Relaxed structures from a DFT study of these cases:
- a 2-atom Pt cluster on TiN(111), with a full layer of O in the places of the next N
- a single Pt adatom on TiN(111), with a full layer of O in the places of the next N
- a 3-atom Pt cluster on TiN(111), with a full layer of O in the places of the next N
- a 4-atom Pt cluster on TiN(111), with a full layer of O in the places of the next N
- a 5-atom Pt cluster on TiN(111), with a full layer of O in the places of the next N
- a 6-atom Pt cluster on TiN(111), with a full layer of O in the places of the next N

They can include metastable forms and reference structures, such as a clean host or a free molecule. Learned potentials proposed many of the starting structures, and made any amorphous part.

A slab (N36O24Pt5Ti48), relaxed in r2SCAN+rVV10 with the first 48 atoms held:
113
Lattice="10.3475 0 0 -5.1737 8.9612 0 0 0 27.7" pbc="T T F"
O 1.725 0 2
O 6.898 0 2
O -0.862 1.494 2
O 4.311 1.494 2
O 1.725 2.987 2
O 6.898 2.987 2
O -0.862 4.481 2
O 4.311 4.481 2
O -3.449 5.974 2
O 1.725 5.974 2
O -0.862 7.468 2
O 4.311 7.468 2
Ti 3.449 0 2.95
Ti 8.623 0 2.95
Ti 0.862 1.494 2.95
Ti 6.036 1.494 2.95
Ti -1.725 2.987 2.95
Ti 3.449 2.987 2.95
Ti 0.862 4.481 2.95
Ti 6.036 4.481 2.95
Ti -1.725 5.974 2.95
Ti 3.449 5.974 2.95
Ti -4.312 7.468 2.95
Ti 0.862 7.468 2.95
N 0 0 4.17
N 5.174 0 4.17
N 2.587 1.494 4.17
N 7.761 1.494 4.17
N 0 2.987 4.17
N 5.174 2.987 4.17
N -2.587 4.481 4.17
N 2.587 4.481 4.17
N 0 5.974 4.17
N 5.174 5.974 4.17
N -2.587 7.468 4.17
N 2.587 7.468 4.17
Ti 1.725 0 5.389
Ti 6.898 0 5.389
Ti -0.862 1.494 5.389
Ti 4.311 1.494 5.389
Ti 1.725 2.987 5.389
Ti 6.898 2.987 5.389
Ti -0.862 4.481 5.389
Ti 4.311 4.481 5.389
Ti -3.449 5.974 5.389
Ti 1.725 5.974 5.389
Ti -0.862 7.468 5.389
Ti 4.311 7.468 5.389
N 3.451 0.009 6.602
N 0.878 1.518 6.599
N 6.046 1.479 6.594
N -1.719 2.986 6.61
N 3.448 3.003 6.623
N 0.875 4.484 6.619
N 6.024 4.486 6.612
N -1.746 5.976 6.599
N 3.448 5.965 6.617
N 0.872 7.46 6.603
N 6.027 7.455 6.604
N 3.452 8.942 6.595
Ti 0.023 0.036 7.747
Ti 2.598 1.515 7.832
Ti 7.78 1.451 7.785
Ti 0.025 3.009 7.831
Ti 5.204 2.953 7.785
Ti 7.738 4.482 7.796
Ti -0.038 5.971 7.772
Ti -2.604 7.49 7.793
Ti 0.013 8.938 7.789
Ti 2.601 4.516 7.901
Ti 5.137 5.963 7.876
Ti 2.615 7.436 7.869
N 1.742 0.023 9.035
N 9.483 1.486 9.022
N 6.891 2.978 9.028
N 4.384 4.399 9.025
N 1.613 5.984 8.985
N -0.867 7.467 9.035
N 4.351 7.543 8.981
N 1.742 8.924 9.034
N 4.305 1.491 9.054
N 1.733 3.02 9.116
N -0.863 4.482 9.06
N 6.881 5.96 9.055
Ti 6.07 1.403 10.219
Ti 0.85 1.471 10.243
Ti 6.008 7.513 10.2
Ti 8.525 2.985 10.28
Ti 3.429 3.086 10.343
Ti -1.752 5.981 10.265
Ti 0.933 7.419 10.253
Ti -1.689 8.939 10.334
Ti 3.472 8.894 10.262
Ti 0.872 4.511 10.416
Ti 5.914 4.564 10.396
O 2.685 4.809 11.012
O 7.765 1.477 11.182
O 5.268 2.844 11.229
O -0.139 2.89 11.184
O 7.754 4.477 11.202
O -0.048 6.038 11.226
O 5.176 6.153 11.229
O -2.579 7.484 11.191
O 0.003 8.944 11.2
O 5.17 8.96 11.218
O 2.616 1.433 11.313
O 2.593 7.507 11.382
Ti 3.498 6.01 12.215
Pt 2.745 2.832 12.919
Pt 5.102 3.987 12.896
Pt 0.494 3.877 12.957
Pt 2.362 4.971 14.168
Pt 4.755 5.92 14.391

A slab (N36O24Pt5Ti48, net moment 4 μB), relaxed in RPBE with the first 48 atoms held:
113
Lattice="10.3475 0 0 -5.1737 8.9612 0 0 0 27.7" pbc="T T F"
O 1.725 0 2
O 6.898 0 2
O -0.862 1.494 2
O 4.311 1.494 2
O 1.725 2.987 2
O 6.898 2.987 2
O -0.862 4.481 2
O 4.311 4.481 2
O -3.449 5.974 2
O 1.725 5.974 2
O -0.862 7.468 2
O 4.311 7.468 2
Ti 3.449 0 2.95
Ti 8.623 0 2.95
Ti 0.862 1.494 2.95
Ti 6.036 1.494 2.95
Ti -1.725 2.987 2.95
Ti 3.449 2.987 2.95
Ti 0.862 4.481 2.95
Ti 6.036 4.481 2.95
Ti -1.725 5.974 2.95
Ti 3.449 5.974 2.95
Ti -4.312 7.468 2.95
Ti 0.862 7.468 2.95
N 0 0 4.17
N 5.174 0 4.17
N 2.587 1.494 4.17
N 7.761 1.494 4.17
N 0 2.987 4.17
N 5.174 2.987 4.17
N -2.587 4.481 4.17
N 2.587 4.481 4.17
N 0 5.974 4.17
N 5.174 5.974 4.17
N -2.587 7.468 4.17
N 2.587 7.468 4.17
Ti 1.725 0 5.389
Ti 6.898 0 5.389
Ti -0.862 1.494 5.389
Ti 4.311 1.494 5.389
Ti 1.725 2.987 5.389
Ti 6.898 2.987 5.389
Ti -0.862 4.481 5.389
Ti 4.311 4.481 5.389
Ti -3.449 5.974 5.389
Ti 1.725 5.974 5.389
Ti -0.862 7.468 5.389
Ti 4.311 7.468 5.389
N 3.446 0.003 6.641
N 0.863 1.495 6.64
N 6.04 1.493 6.641
N -1.72 2.986 6.64
N 3.45 2.986 6.641
N 0.861 4.481 6.641
N 6.038 4.478 6.641
N -1.727 5.977 6.641
N 3.447 5.97 6.642
N 0.859 7.467 6.641
N 6.034 7.468 6.64
N 3.45 8.96 6.64
Ti 0.003 0.004 7.877
Ti 5.168 0.003 7.867
Ti 2.583 1.498 7.877
Ti 7.769 1.494 7.873
Ti 0.004 2.986 7.877
Ti 5.173 2.983 7.877
Ti -2.581 4.477 7.868
Ti 2.581 4.47 7.878
Ti -0.003 5.972 7.877
Ti 5.174 5.971 7.86
Ti -2.592 7.474 7.872
Ti 2.583 7.466 7.861
N 4.313 1.495 9.133
N 9.48 1.49 9.132
N 1.727 2.99 9.137
N 6.894 2.988 9.129
N -0.862 4.483 9.133
N 4.315 4.486 9.13
N 1.727 5.98 9.13
N 6.897 5.974 9.131
N -0.859 7.465 9.13
N 4.311 7.467 9.13
N -3.45 8.955 9.133
N 1.724 8.959 9.131
Ti 0.854 1.481 10.326
Ti 8.624 0.008 10.408
Ti 6.033 1.497 10.393
Ti 3.455 3.003 10.371
Ti 8.606 2.991 10.358
Ti 0.871 4.492 10.364
Ti 6.041 4.479 10.401
Ti -1.72 5.973 10.395
Ti 3.446 5.969 10.391
Ti -4.306 7.473 10.411
Ti 0.859 7.471 10.406
Ti -1.713 8.95 10.356
O 2.593 4.49 11.348
O 5.175 5.975 11.349
O 2.586 7.469 11.349
O 5.164 8.943 11.35
O 5.181 0.002 11.355
O 7.759 1.484 11.351
O 5.184 2.987 11.353
O -2.589 4.488 11.355
O -0.006 5.984 11.354
O -2.594 7.462 11.351
O 2.599 1.493 11.456
O -0.007 2.994 11.457
Pt 2.448 1.606 13.534
Pt 0.162 2.933 13.535
Pt 3.373 0.911 15.757
Pt 1.34 2.327 15.772
Pt -0.764 3.639 15.753

A slab (N36O24Pt5Ti48, net moment 0.8 μB), relaxed in PBEsol with the first 48 atoms held:
113
Lattice="10.3475 0 0 -5.1737 8.9612 0 0 0 27.7" pbc="T T F"
O 1.725 0 2
O 6.898 0 2
O -0.862 1.494 2
O 4.311 1.494 2
O 1.725 2.987 2
O 6.898 2.987 2
O -0.862 4.481 2
O 4.311 4.481 2
O -3.449 5.974 2
O 1.725 5.974 2
O -0.862 7.468 2
O 4.311 7.468 2
Ti 3.449 0 2.95
Ti 8.623 0 2.95
Ti 0.862 1.494 2.95
Ti 6.036 1.494 2.95
Ti -1.725 2.987 2.95
Ti 3.449 2.987 2.95
Ti 0.862 4.481 2.95
Ti 6.036 4.481 2.95
Ti -1.725 5.974 2.95
Ti 3.449 5.974 2.95
Ti -4.312 7.468 2.95
Ti 0.862 7.468 2.95
N 0 0 4.17
N 5.174 0 4.17
N 2.587 1.494 4.17
N 7.761 1.494 4.17
N 0 2.987 4.17
N 5.174 2.987 4.17
N -2.587 4.481 4.17
N 2.587 4.481 4.17
N 0 5.974 4.17
N 5.174 5.974 4.17
N -2.587 7.468 4.17
N 2.587 7.468 4.17
Ti 1.725 0 5.389
Ti 6.898 0 5.389
Ti -0.862 1.494 5.389
Ti 4.311 1.494 5.389
Ti 1.725 2.987 5.389
Ti 6.898 2.987 5.389
Ti -0.862 4.481 5.389
Ti 4.311 4.481 5.389
Ti -3.449 5.974 5.389
Ti 1.725 5.974 5.389
Ti -0.862 7.468 5.389
Ti 4.311 7.468 5.389
N 3.447 0.002 6.595
N 8.623 0.005 6.586
N 0.87 1.499 6.598
N 6.03 1.492 6.593
N -1.721 2.985 6.592
N 3.445 2.987 6.603
N 0.866 4.481 6.6
N 6.031 4.473 6.592
N -1.724 5.972 6.591
N 3.446 5.969 6.598
N -4.306 7.464 6.587
N 0.858 7.466 6.591
Ti 2.594 1.495 7.812
Ti 7.752 1.49 7.789
Ti 0.002 2.988 7.794
Ti 5.167 2.978 7.808
Ti 2.584 4.466 7.825
Ti 7.756 4.477 7.78
Ti -0.003 5.976 7.794
Ti 5.181 5.971 7.773
Ti -2.582 7.461 7.799
Ti 2.581 7.477 7.767
Ti -0.005 8.952 7.798
Ti 5.175 8.954 7.769
N 9.477 1.484 9.002
N 6.894 2.985 9.007
N -0.85 4.484 9.031
N 4.314 4.463 9.033
N -3.445 5.983 9.007
N 1.707 5.978 9.015
N -0.856 7.458 9.019
N 4.321 7.483 8.995
N -3.454 8.953 9.012
N 1.731 8.957 9.009
N 4.298 1.515 9.057
N 1.74 2.996 9.074
Ti 0.84 1.478 10.21
Ti 6.043 1.466 10.218
Ti 8.577 2.998 10.238
Ti 6.06 4.513 10.193
Ti -1.739 5.979 10.233
Ti 3.489 6.027 10.201
Ti 0.877 7.497 10.217
Ti -1.685 8.921 10.227
Ti 8.62 0.013 10.258
Ti 0.835 4.456 10.339
Ti -4.293 7.481 10.261
Ti 3.464 3.009 10.367
O -0.088 2.95 11.14
O 2.606 4.625 11.103
O 7.775 1.483 11.179
O -2.582 4.474 11.182
O 5.176 5.998 11.171
O -2.6 7.456 11.185
O 2.603 7.474 11.172
O 5.163 8.942 11.181
O 0.004 8.953 11.192
O 2.548 1.349 11.259
O 5.316 2.975 11.286
O -0.037 6.016 11.309
Pt 4.252 3.44 12.946
Pt 0.899 5.133 12.922
Pt 2.097 2.235 13.008
Pt 0.077 3.134 14.212
Pt 2.478 4.114 14.61

A slab (N36O24Pt5Ti48, net moment 1.1 μB), relaxed in RPBE with the first 48 atoms held:
113
Lattice="10.3475 0 0 -5.1737 8.9612 0 0 0 27.7" pbc="T T F"
O 1.725 0 2
O 6.898 0 2
O -0.862 1.494 2
O 4.311 1.494 2
O 1.725 2.987 2
O 6.898 2.987 2
O -0.862 4.481 2
O 4.311 4.481 2
O -3.449 5.974 2
O 1.725 5.974 2
O -0.862 7.468 2
O 4.311 7.468 2
Ti 3.449 0 2.95
Ti 8.623 0 2.95
Ti 0.862 1.494 2.95
Ti 6.036 1.494 2.95
Ti -1.725 2.987 2.95
Ti 3.449 2.987 2.95
Ti 0.862 4.481 2.95
Ti 6.036 4.481 2.95
Ti -1.725 5.974 2.95
Ti 3.449 5.974 2.95
Ti -4.312 7.468 2.95
Ti 0.862 7.468 2.95
N 0 0 4.17
N 5.174 0 4.17
N 2.587 1.494 4.17
N 7.761 1.494 4.17
N 0 2.987 4.17
N 5.174 2.987 4.17
N -2.587 4.481 4.17
N 2.587 4.481 4.17
N 0 5.974 4.17
N 5.174 5.974 4.17
N -2.587 7.468 4.17
N 2.587 7.468 4.17
Ti 1.725 0 5.389
Ti 6.898 0 5.389
Ti -0.862 1.494 5.389
Ti 4.311 1.494 5.389
Ti 1.725 2.987 5.389
Ti 6.898 2.987 5.389
Ti -0.862 4.481 5.389
Ti 4.311 4.481 5.389
Ti -3.449 5.974 5.389
Ti 1.725 5.974 5.389
Ti -0.862 7.468 5.389
Ti 4.311 7.468 5.389
N 3.447 0.001 6.643
N 0.863 1.495 6.644
N 6.032 1.494 6.642
N -1.723 2.985 6.64
N 3.449 2.991 6.639
N 0.865 4.482 6.641
N 6.041 4.478 6.642
N -1.723 5.971 6.643
N 3.449 5.974 6.642
N 0.857 7.471 6.639
N 6.038 7.462 6.641
N 3.444 8.96 6.644
Ti 5.169 0.002 7.89
Ti 2.593 1.501 7.875
Ti 7.754 1.498 7.867
Ti -0.001 2.994 7.877
Ti 5.166 2.99 7.877
Ti -2.579 4.474 7.888
Ti 2.589 4.476 7.885
Ti 0.006 5.976 7.874
Ti 5.175 5.962 7.877
Ti -2.584 7.461 7.867
Ti 2.572 7.46 7.876
Ti 5.172 8.951 7.852
N -0.863 1.493 9.127
N 4.312 1.487 9.134
N 1.723 2.981 9.134
N 6.903 2.986 9.137
N -0.875 4.477 9.131
N 4.318 4.479 9.136
N 1.719 5.984 9.133
N 6.892 5.982 9.132
N -0.864 7.468 9.138
N 4.32 7.478 9.123
N -3.451 8.958 9.128
N 1.732 8.958 9.131
Ti 3.466 2.963 10.335
Ti 0.832 4.484 10.315
Ti 3.46 5.997 10.336
Ti 3.462 0.004 10.405
Ti 8.613 0.004 10.398
Ti 0.873 1.514 10.403
Ti 6.045 1.484 10.361
Ti -1.73 2.999 10.426
Ti 6.042 4.489 10.376
Ti -1.737 5.976 10.36
Ti -4.305 7.466 10.433
Ti 0.867 7.477 10.394
O 0.002 0.001 11.343
O 2.573 1.475 11.346
O -0.012 2.97 11.348
O 5.174 5.989 11.346
O 2.601 7.475 11.341
O 7.776 1.493 11.359
O -2.582 4.471 11.361
O 2.584 4.491 11.381
O -2.597 7.478 11.36
O -0.01 8.959 11.36
O 5.216 2.966 11.486
O -0.031 5.993 11.488
Pt 2.592 4.503 13.436
Pt 4.703 3.2 13.522
Pt 0.478 5.794 13.532
Pt 3.323 3.416 15.616
Pt 1.861 5.583 15.627

A slab (N36O24Pt5Ti48), relaxed in PBEsol with the first 48 atoms held:
113
Lattice="10.3475 0 0 -5.1737 8.9612 0 0 0 27.7" pbc="T T F"
O 1.725 0 2
O 6.898 0 2
O -0.862 1.494 2
O 4.311 1.494 2
O 1.725 2.987 2
O 6.898 2.987 2
O -0.862 4.481 2
O 4.311 4.481 2
O -3.449 5.974 2
O 1.725 5.974 2
O -0.862 7.468 2
O 4.311 7.468 2
Ti 3.449 0 2.95
Ti 8.623 0 2.95
Ti 0.862 1.494 2.95
Ti 6.036 1.494 2.95
Ti -1.725 2.987 2.95
Ti 3.449 2.987 2.95
Ti 0.862 4.481 2.95
Ti 6.036 4.481 2.95
Ti -1.725 5.974 2.95
Ti 3.449 5.974 2.95
Ti -4.312 7.468 2.95
Ti 0.862 7.468 2.95
N 0 0 4.17
N 5.174 0 4.17
N 2.587 1.494 4.17
N 7.761 1.494 4.17
N 0 2.987 4.17
N 5.174 2.987 4.17
N -2.587 4.481 4.17
N 2.587 4.481 4.17
N 0 5.974 4.17
N 5.174 5.974 4.17
N -2.587 7.468 4.17
N 2.587 7.468 4.17
Ti 1.725 0 5.389
Ti 6.898 0 5.389
Ti -0.862 1.494 5.389
Ti 4.311 1.494 5.389
Ti 1.725 2.987 5.389
Ti 6.898 2.987 5.389
Ti -0.862 4.481 5.389
Ti 4.311 4.481 5.389
Ti -3.449 5.974 5.389
Ti 1.725 5.974 5.389
Ti -0.862 7.468 5.389
Ti 4.311 7.468 5.389
N 3.452 0.003 6.588
N 0.867 1.501 6.586
N 6.034 1.494 6.596
N -1.723 2.992 6.585
N 3.454 2.994 6.592
N 0.868 4.489 6.594
N 6.038 4.479 6.594
N -1.723 5.973 6.597
N 3.448 5.973 6.603
N 0.861 7.468 6.595
N 6.032 7.46 6.592
N 3.445 8.955 6.594
Ti 7.769 1.499 7.75
Ti 0.004 0.003 7.757
Ti 5.171 -0.001 7.806
Ti 2.596 1.498 7.793
Ti -0.002 2.997 7.792
Ti 5.176 2.994 7.808
Ti -2.582 4.476 7.804
Ti 2.59 4.48 7.808
Ti 0.005 5.984 7.809
Ti 5.179 5.961 7.808
Ti -2.59 7.474 7.751
Ti 2.571 7.464 7.808
N 1.73 0.004 8.999
N -0.859 1.503 8.996
N 4.32 1.476 9.005
N 1.72 2.978 9.006
N 6.891 2.999 9.033
N -0.886 4.478 9.003
N 6.88 5.969 9.023
N -0.844 7.464 9.04
N 4.317 7.471 9.002
N 1.728 8.943 9.025
N 4.339 4.486 9.062
N 1.711 6.006 9.068
Ti 0.801 4.443 10.148
Ti 8.652 0.047 10.222
Ti 6.071 1.455 10.179
Ti 3.453 2.925 10.156
Ti 8.609 2.994 10.239
Ti -1.779 5.981 10.184
Ti -4.289 7.515 10.245
Ti -1.714 8.956 10.227
Ti 0.885 1.53 10.258
Ti 3.449 5.967 10.257
Ti 6.003 4.486 10.427
Ti 0.885 7.433 10.495
O 2.676 7.549 11.15
O 0.015 0.023 11.157
O 2.583 1.471 11.175
O 7.778 1.493 11.17
O -0.022 2.969 11.176
O 2.527 4.397 11.157
O 7.761 4.468 11.197
O 5.205 6.076 11.158
O -2.596 7.482 11.171
O -0.009 8.956 11.2
O 5.216 2.875 11.28
O -0.128 5.939 11.286
Pt 5.054 3.857 13.04
Pt 2.918 5.046 12.984
Pt 0.847 6.37 13.019
Pt 2.51 6.786 14.784
Pt 4.23 4.863 15.134

A slab (N36O24Pt6Ti48, net moment 1.9 μB), relaxed in r2SCAN+rVV10 with the first 48 atoms held:
114
Lattice="10.3475 0 0 -5.1737 8.9612 0 0 0 27.7" pbc="T T F"
O 1.725 0 2
O 6.898 0 2
O -0.862 1.494 2
O 4.311 1.494 2
O 1.725 2.987 2
O 6.898 2.987 2
O -0.862 4.481 2
O 4.311 4.481 2
O -3.449 5.974 2
O 1.725 5.974 2
O -0.862 7.468 2
O 4.311 7.468 2
Ti 3.449 0 2.95
Ti 8.623 0 2.95
Ti 0.862 1.494 2.95
Ti 6.036 1.494 2.95
Ti -1.725 2.987 2.95
Ti 3.449 2.987 2.95
Ti 0.862 4.481 2.95
Ti 6.036 4.481 2.95
Ti -1.725 5.974 2.95
Ti 3.449 5.974 2.95
Ti -4.312 7.468 2.95
Ti 0.862 7.468 2.95
N 0 0 4.17
N 5.174 0 4.17
N 2.587 1.494 4.17
N 7.761 1.494 4.17
N 0 2.987 4.17
N 5.174 2.987 4.17
N -2.587 4.481 4.17
N 2.587 4.481 4.17
N 0 5.974 4.17
N 5.174 5.974 4.17
N -2.587 7.468 4.17
N 2.587 7.468 4.17
Ti 1.725 0 5.389
Ti 6.898 0 5.389
Ti -0.862 1.494 5.389
Ti 4.311 1.494 5.389
Ti 1.725 2.987 5.389
Ti 6.898 2.987 5.389
Ti -0.862 4.481 5.389
Ti 4.311 4.481 5.389
Ti -3.449 5.974 5.389
Ti 1.725 5.974 5.389
Ti -0.862 7.468 5.389
Ti 4.311 7.468 5.389
N 8.622 0.005 6.615
N 0.856 1.494 6.614
N 6.037 1.494 6.62
N 3.447 2.992 6.596
N 8.622 2.983 6.616
N 0.863 4.485 6.604
N 6.038 4.477 6.605
N -1.722 5.966 6.606
N 3.452 5.983 6.606
N 0.864 7.472 6.606
N 6.036 7.463 6.604
N -1.727 8.957 6.595
Ti 2.607 1.493 7.777
Ti 7.773 1.493 7.841
Ti -0.006 3.002 7.808
Ti 5.154 2.997 7.808
Ti 2.597 4.483 7.81
Ti 7.756 4.47 7.827
Ti 0.003 5.981 7.818
Ti 5.177 5.967 7.818
Ti -2.576 7.466 7.81
Ti 2.583 7.479 7.827
Ti 5.167 8.947 7.808
Ti -0.021 8.953 7.808
N 1.749 0 9.018
N 1.749 2.988 9.017
N 4.303 4.47 9.041
N 1.72 5.981 9.043
N 6.893 5.968 9.043
N -0.871 7.479 9.041
N 4.304 1.494 9.053
N 9.473 1.494 9.087
N 6.913 2.994 9.077
N -0.88 4.461 9.08
N 4.294 7.488 9.08
N 1.739 8.955 9.077
Ti 0.888 1.494 10.206
Ti 3.447 5.935 10.23
Ti -1.728 6.013 10.229
Ti 6.027 1.494 10.265
Ti 3.455 2.998 10.301
Ti 0.875 4.544 10.278
Ti 5.98 4.467 10.265
Ti 6.048 7.405 10.274
Ti 0.806 7.482 10.263
Ti -1.72 8.95 10.305
Ti -1.693 3.031 10.484
Ti 3.481 8.918 10.487
O 0.131 2.998 11.136
O -5.042 8.951 11.136
O 5.16 0.016 11.229
O 7.723 1.493 11.207
O 5.161 2.972 11.229
O 2.573 4.467 11.227
O -0.004 5.966 11.224
O 5.169 5.982 11.224
O -2.601 7.483 11.227
O 2.59 1.494 11.329
O 7.651 4.539 11.315
O 2.477 7.409 11.315
Pt -1.685 3.834 12.979
Pt 3.491 8.11 12.978
Pt 1.121 1.491 13.069
Pt 9.083 1.491 13.928
Pt 0.222 3.425 14.509
Pt 5.397 8.519 14.508

A slab (N36O24Pt6Ti48, net moment 1.8 μB), relaxed in r2SCAN+rVV10 with the first 48 atoms held:
114
Lattice="10.3475 0 0 -5.1737 8.9612 0 0 0 27.7" pbc="T T F"
O 1.725 0 2
O 6.898 0 2
O -0.862 1.494 2
O 4.311 1.494 2
O 1.725 2.987 2
O 6.898 2.987 2
O -0.862 4.481 2
O 4.311 4.481 2
O -3.449 5.974 2
O 1.725 5.974 2
O -0.862 7.468 2
O 4.311 7.468 2
Ti 3.449 0 2.95
Ti 8.623 0 2.95
Ti 0.862 1.494 2.95
Ti 6.036 1.494 2.95
Ti -1.725 2.987 2.95
Ti 3.449 2.987 2.95
Ti 0.862 4.481 2.95
Ti 6.036 4.481 2.95
Ti -1.725 5.974 2.95
Ti 3.449 5.974 2.95
Ti -4.312 7.468 2.95
Ti 0.862 7.468 2.95
N 0 0 4.17
N 5.174 0 4.17
N 2.587 1.494 4.17
N 7.761 1.494 4.17
N 0 2.987 4.17
N 5.174 2.987 4.17
N -2.587 4.481 4.17
N 2.587 4.481 4.17
N 0 5.974 4.17
N 5.174 5.974 4.17
N -2.587 7.468 4.17
N 2.587 7.468 4.17
Ti 1.725 0 5.389
Ti 6.898 0 5.389
Ti -0.862 1.494 5.389
Ti 4.311 1.494 5.389
Ti 1.725 2.987 5.389
Ti 6.898 2.987 5.389
Ti -0.862 4.481 5.389
Ti 4.311 4.481 5.389
Ti -3.449 5.974 5.389
Ti 1.725 5.974 5.389
Ti -0.862 7.468 5.389
Ti 4.311 7.468 5.389
N 3.445 0.008 6.607
N 0.861 1.493 6.609
N 6.031 1.501 6.607
N -1.723 2.989 6.611
N 3.449 2.987 6.619
N 0.867 4.473 6.605
N 6.037 4.482 6.609
N -1.722 5.97 6.601
N 3.454 5.967 6.605
N 0.866 7.462 6.596
N 6.033 7.467 6.611
N 3.452 8.957 6.601
Ti 10.342 0.005 7.829
Ti 2.572 1.493 7.834
Ti 7.76 1.486 7.769
Ti 0.006 2.98 7.83
Ti 5.182 3 7.834
Ti -2.588 4.488 7.828
Ti 2.587 4.481 7.828
Ti 0.004 5.966 7.814
Ti 5.176 5.966 7.83
Ti -2.581 7.465 7.769
Ti 2.592 7.46 7.815
Ti 0.002 8.958 7.774
N 4.316 1.486 9.034
N -0.88 4.487 9.035
N 1.715 5.991 9.032
N -0.863 7.462 9.03
N 4.316 7.486 9.036
N 1.731 8.959 9.03
N 1.725 0.012 9.06
N -0.842 1.498 9.074
N 1.721 2.958 9.104
N 6.888 2.993 9.059
N 4.338 4.469 9.104
N 6.884 5.959 9.074
Ti 8.582 2.982 10.219
Ti 0.827 4.527 10.187
Ti 3.427 6.028 10.189
Ti -4.287 7.5 10.221
Ti 8.639 0.006 10.282
Ti 6.064 1.445 10.277
Ti 3.436 3.009 10.335
Ti -1.737 5.962 10.281
Ti 0.882 7.434 10.308
Ti -1.697 8.913 10.277
Ti 0.885 1.528 10.518
Ti 5.994 4.479 10.517
O 2.677 1.405 11.191
O 7.76 1.485 11.213
O 5.206 2.865 11.189
O -2.579 4.491 11.243
O 2.535 4.569 11.237
O -0.021 5.999 11.216
O -2.577 7.463 11.213
O 2.576 7.499 11.217
O 0.012 8.94 11.201
O 5.16 8.96 11.243
O -0.08 3.067 11.294
O 5.145 6.084 11.297
Pt 0.811 2.485 13.053
Pt 2.999 3.766 13.061
Pt 5.203 5.021 13.054
Pt 1.563 1.472 15.126
Pt 3.603 2.721 15.136
Pt 5.703 3.864 15.126

A slab (N36O24Pt6Ti48, net moment 2 μB), relaxed in r2SCAN+rVV10 with the first 48 atoms held:
114
Lattice="10.3475 0 0 -5.1737 8.9612 0 0 0 27.7" pbc="T T F"
O 1.725 0 2
O 6.898 0 2
O -0.862 1.494 2
O 4.311 1.494 2
O 1.725 2.987 2
O 6.898 2.987 2
O -0.862 4.481 2
O 4.311 4.481 2
O -3.449 5.974 2
O 1.725 5.974 2
O -0.862 7.468 2
O 4.311 7.468 2
Ti 3.449 0 2.95
Ti 8.623 0 2.95
Ti 0.862 1.494 2.95
Ti 6.036 1.494 2.95
Ti -1.725 2.987 2.95
Ti 3.449 2.987 2.95
Ti 0.862 4.481 2.95
Ti 6.036 4.481 2.95
Ti -1.725 5.974 2.95
Ti 3.449 5.974 2.95
Ti -4.312 7.468 2.95
Ti 0.862 7.468 2.95
N 0 0 4.17
N 5.174 0 4.17
N 2.587 1.494 4.17
N 7.761 1.494 4.17
N 0 2.987 4.17
N 5.174 2.987 4.17
N -2.587 4.481 4.17
N 2.587 4.481 4.17
N 0 5.974 4.17
N 5.174 5.974 4.17
N -2.587 7.468 4.17
N 2.587 7.468 4.17
Ti 1.725 0 5.389
Ti 6.898 0 5.389
Ti -0.862 1.494 5.389
Ti 4.311 1.494 5.389
Ti 1.725 2.987 5.389
Ti 6.898 2.987 5.389
Ti -0.862 4.481 5.389
Ti 4.311 4.481 5.389
Ti -3.449 5.974 5.389
Ti 1.725 5.974 5.389
Ti -0.862 7.468 5.389
Ti 4.311 7.468 5.389
N 3.449 0 6.612
N 8.627 0.001 6.605
N 0.868 1.492 6.608
N 6.032 1.49 6.608
N -1.725 2.987 6.581
N 3.46 2.981 6.584
N 0.86 4.484 6.605
N 6.035 4.477 6.605
N -1.726 5.98 6.608
N 3.449 5.974 6.599
N -4.312 7.48 6.584
N 0.852 7.461 6.584
Ti 2.647 1.549 7.847
Ti 7.768 1.526 7.779
Ti -0.032 2.978 7.779
Ti 2.639 4.421 7.816
Ti -2.563 4.458 7.779
Ti 5.2 6.049 7.815
Ti -2.665 7.493 7.847
Ti 2.509 7.453 7.816
Ti 0.017 8.881 7.847
Ti 5.126 2.975 7.869
Ti 0.013 6.022 7.869
Ti -5.139 8.926 7.869
N 1.762 0.066 9.024
N 6.933 0.058 8.988
N 4.349 1.429 9.024
N 1.657 2.988 8.989
N 4.349 4.528 8.98
N -3.416 5.916 8.988
N 1.746 5.919 8.981
N -0.938 7.468 9.024
N 4.252 7.477 8.98
N -0.855 1.502 9.055
N 6.902 2.977 9.055
N -0.873 4.483 9.055
Ti 3.449 5.974 10.104
Ti 3.449 0 10.2
Ti 0.881 4.509 10.193
Ti 6.002 4.483 10.193
Ti 3.464 8.931 10.193
Ti 5.99 1.437 10.253
Ti 0.934 1.483 10.254
Ti -1.751 6.042 10.253
Ti -1.724 2.987 10.423
O 7.767 1.484 11.197
O 0.005 2.998 11.197
O 2.573 4.51 11.216
O 7.749 4.48 11.197
O 5.156 5.948 11.216
O 2.619 7.466 11.216
O -0.003 0.034 11.303
O 2.598 1.523 11.333
O 5.204 2.973 11.303
O -0.028 5.955 11.303
O -2.617 7.462 11.333
O 0.02 8.938 11.333
Ti 3.438 3.102 11.996
Ti 0.967 7.421 11.996
Ti 5.943 7.401 11.996
Pt 4.453 4.808 14.006
Pt 1.937 5.683 14.007
Pt 3.952 7.425 14.007
Pt 2.534 3.197 14.178
Pt 6.307 6.57 14.177
Pt 1.5 8.15 14.178
